Relaxed point defects in Lu2ZrO5 (Cmcm)

Each is one defect in a periodic cell, named by the atoms that it adds and removes. Nearby atoms may have rearranged, and its site needn't be the most stable one. Unless it was free, the lattice is the bulk crystal's, which may come from another functional.

One interstitial Br atom (BrLu20O50Zr10, net moment 1 μB), relaxed in r2SCAN with the lattice free:
81
Lattice="0 -0.0208 10.7737 -0.0001 -10.9685 0.0212 10.1582 16.4528 -0.0318" pbc="T T T"
Lu 4.091 1.552 0.711
Lu 6.088 7.044 0.702
Lu 10.131 7.036 0.7
Lu 8.134 12.528 0.691
Lu 2.032 -3.971 0.752
O 0.001 -3.226 0.942
O 4.062 -3.226 0.942
O 2.032 2.231 0.893
O 6.11 2.288 0.919
O 8.112 7.772 0.909
O 2.032 -6.046 1.301
O 0.036 -0.511 1.296
O 4.028 -0.511 1.296
O 6.104 4.992 1.286
O 8.118 10.476 1.276
Zr 2.032 -7.474 2.721
O 2.032 -2.702 2.726
Zr 0.016 -1.952 2.722
Zr 4.048 -1.952 2.722
O 4.07 2.819 2.706
O 8.144 2.852 2.713
Zr 6.111 3.547 2.705
O 6.078 8.336 2.703
O 10.152 8.303 2.695
Zr 8.111 9.031 2.694
O 2.032 -6.016 4.139
O 6.104 4.988 4.127
O 8.118 10.472 4.116
O 0.07 -0.507 4.15
O 3.993 -0.507 4.15
O 0.006 -3.209 4.532
O 4.057 -3.209 4.532
O 2.032 2.255 4.54
O 6.117 2.297 4.484
O 8.105 7.782 4.473
Lu 2.032 -3.975 4.691
Lu 4.106 1.561 4.699
Lu 6.088 7.04 4.705
Lu 10.116 7.046 4.688
Lu 8.134 12.524 4.695
Lu 2.032 -7.022 6.128
Lu 4.117 -1.476 6.11
Lu 6.102 3.978 6.09
Lu 8.12 9.463 6.08
Lu 10.105 14.976 6.078
O 2.032 -2.289 6.233
O 4.07 3.25 6.297
O 8.126 3.238 6.293
O 6.096 8.722 6.283
O 10.152 8.734 6.286
O 4.524 0.598 6.616
O 9.698 6.082 6.605
O 2.032 -4.936 6.67
O 6.061 6.029 6.665
O 8.161 11.513 6.655
Br 2.032 -0.357 7.847
O 0.007 -2.849 8.11
O 4.056 -2.85 8.11
Zr 4.144 1.964 8.077
O 2.032 2.678 8.083
O 6.122 2.74 8.104
Zr 10.078 7.448 8.066
Zr 6.084 7.452 8.092
O 8.1 8.224 8.093
Zr 8.138 12.937 8.082
Zr 2.032 -3.56 8.153
O 2.032 -5.01 9.522
O 4.246 0.539 9.539
O 6.101 6.016 9.512
O 9.976 6.024 9.529
O 8.12 11.5 9.502
O 4.082 3.221 9.89
O 8.149 3.231 9.911
O 6.073 8.716 9.901
O 10.14 8.705 9.879
O 2.032 -2.373 10.014
Lu 2.032 -7.069 10.099
Lu 0.016 -1.541 10.11
Lu 4.047 -1.541 10.11
Lu 6.111 3.962 10.099
Lu 8.11 9.446 10.088
